Relaxed crystal structures

TlSc4Se3 (Cmmm), relaxed in r2SCAN:
{"group": "Cmmm", "cell": {"a": 8.002, "b": 11.191, "c": 3.869}, "sites": [["Sc", "4g", 0.2587, 0, 0], ["Sc", "4j", 0, 0.2507, 0.5], ["Se", "2c", 0.5, 0, 0.5], ["Se", "4e", 0.25, 0.25, 0], ["Tl", "2d", 0, 0, 0.5]]}

Sc4Sb3Se (R-3m), relaxed in r2SCAN:
{"group": "R-3m", "cell": {"a": 4.08, "c": 40.204}, "sites": [["Se", "3a", 0, 0, 0], ["Sb", "3b", 0, 0, 0.5], ["Sb", "6c", 0, 0, 0.2525], ["Sc", "6c", 0, 0, 0.1239], ["Sc", "6c", 0, 0, 0.372]]}
